Relaxed surfaces of MnNiAs (Pnma)

Miller indices refer to the conventional cell with roughly a = 6.2 Å, b = 3.8 Å, c = 7.0 Å. A slab's termination, or an adsorbate's site, needn't be the most stable one. Unless it was free, the lattice is the bulk crystal's, which may come from another functional.

A (210) slab with O added as an adsorbate (16 As, 16 Mn, 16 Ni and 1 O atoms, net moment 62.3 μB), relaxed in r2SCAN with the first 24 atoms held:
49
Lattice="6.9573 0 0 0 9.8715 0 0 0 22.8606" pbc="T T F"
As 0.872 0.388 5.818
As 2.607 5.323 5.818
Mn 2.146 2.717 6.216
Mn 1.333 7.652 6.216
Ni 0.496 4.834 6.696
Ni 2.983 9.77 6.696
Ni 6.614 2.128 6.848
Ni 3.822 7.064 6.848
As 4.353 1.744 6.995
Mn 4.772 4.361 7.004
As 6.083 6.68 6.995
Mn 5.664 9.296 7.004
As 0.853 3.317 8.417
As 2.625 8.252 8.417
Mn 1.247 0.682 8.507
Mn 2.232 5.618 8.507
Ni 3.107 2.73 8.875
Ni 0.372 7.665 8.875
Ni 3.912 0.258 9.088
Ni 6.524 5.194 9.088
Mn 5.656 2.271 9.382
Mn 4.78 7.207 9.382
As 4.333 4.609 9.619
As 6.103 9.545 9.619
As 2.616 1.265 10.727
As 0.861 6.203 10.774
Mn 1.299 3.614 10.962
Mn 2.175 8.542 10.981
Ni 0.419 0.714 11.259
Ni 3.057 5.623 11.329
Ni 3.855 3.139 11.439
Ni 6.576 8.08 11.455
Mn 4.702 0.262 11.879
As 6.096 2.596 11.923
Mn 5.694 5.241 11.912
As 4.333 7.524 11.95
Mn 2.192 1.506 13.328
As 2.625 4.084 13.297
As 0.84 9.151 13.265
Ni 0.356 3.729 13.525
Mn 1.277 6.412 13.534
Ni 6.454 1.123 13.658
Ni 3.108 8.686 13.683
Ni 3.96 6.006 13.812
Mn 5.656 8.155 14.146
Mn 4.818 3.159 14.151
As 4.363 0.612 14.554
As 6.088 5.454 14.574
O 2.635 7.082 14.629

A (210) slab (16 As, 16 Mn and 16 Ni atoms, net moment 64 μB), relaxed in r2SCAN with the first 24 atoms held:
48
Lattice="6.9573 0 0 0 9.8715 0 0 0 22.8606" pbc="T T F"
As 0.872 0.388 5.818
As 2.607 5.323 5.818
Mn 2.146 2.717 6.216
Mn 1.333 7.652 6.216
Ni 0.496 4.834 6.696
Ni 2.983 9.77 6.696
Ni 6.614 2.128 6.848
Ni 3.822 7.064 6.848
As 4.353 1.744 6.995
Mn 4.772 4.361 7.004
As 6.083 6.68 6.995
Mn 5.664 9.296 7.004
As 0.853 3.317 8.417
As 2.625 8.252 8.417
Mn 1.247 0.682 8.507
Mn 2.232 5.618 8.507
Ni 3.107 2.73 8.875
Ni 0.372 7.665 8.875
Ni 3.912 0.258 9.088
Ni 6.524 5.194 9.088
Mn 5.656 2.271 9.382
Mn 4.78 7.207 9.382
As 4.333 4.609 9.619
As 6.103 9.545 9.619
As 2.623 1.283 10.742
As 0.853 6.221 10.744
Mn 1.299 3.626 10.979
Mn 2.175 8.56 10.977
Ni 0.43 0.699 11.272
Ni 3.046 5.635 11.272
Ni 3.848 3.164 11.484
Ni 6.581 8.098 11.486
Mn 4.724 0.279 11.852
As 6.102 2.581 11.941
Mn 5.708 5.218 11.855
As 4.328 7.516 11.944
Mn 2.18 1.53 13.359
As 2.603 4.146 13.362
Mn 1.291 6.466 13.37
As 0.867 9.083 13.365
Ni 0.341 3.766 13.518
Ni 3.129 8.708 13.511
Ni 6.463 1.067 13.661
Ni 3.96 6.003 13.664
Mn 4.809 3.18 14.144
Mn 5.618 8.114 14.148
As 4.353 0.574 14.54
As 6.072 5.506 14.542
